Relaxed crystal structures

MgHgCd2Se4 (I-42m), relaxed in r2SCAN:
{"group": "I-42m", "cell": {"a": 6.089, "c": 12.226}, "sites": [["Mg", "2a", 0, 0, 0], ["Hg", "2b", 0, 0, 0.5], ["Cd", "4d", 0, 0.5, 0.25], ["Se", "8i", 0.2423, 0.2423, 0.1233]]}

CdGa4Sb4Se (Imm2), relaxed in r2SCAN+rVV10:
{"group": "Imm2", "cell": {"a": 4.309, "b": 21.515, "c": 6.126}, "sites": [["Cd", "2a", 0, 0, 0.988], ["Ga", "4d", 0, 0.2036, 0.0271], ["Ga", "4d", 0, 0.4003, 0.0097], ["Se", "2b", 0, 0.5, 0.2222], ["Sb", "4d", 0, 0.102, 0.2649], ["Sb", "4d", 0, 0.3035, 0.2777]]}
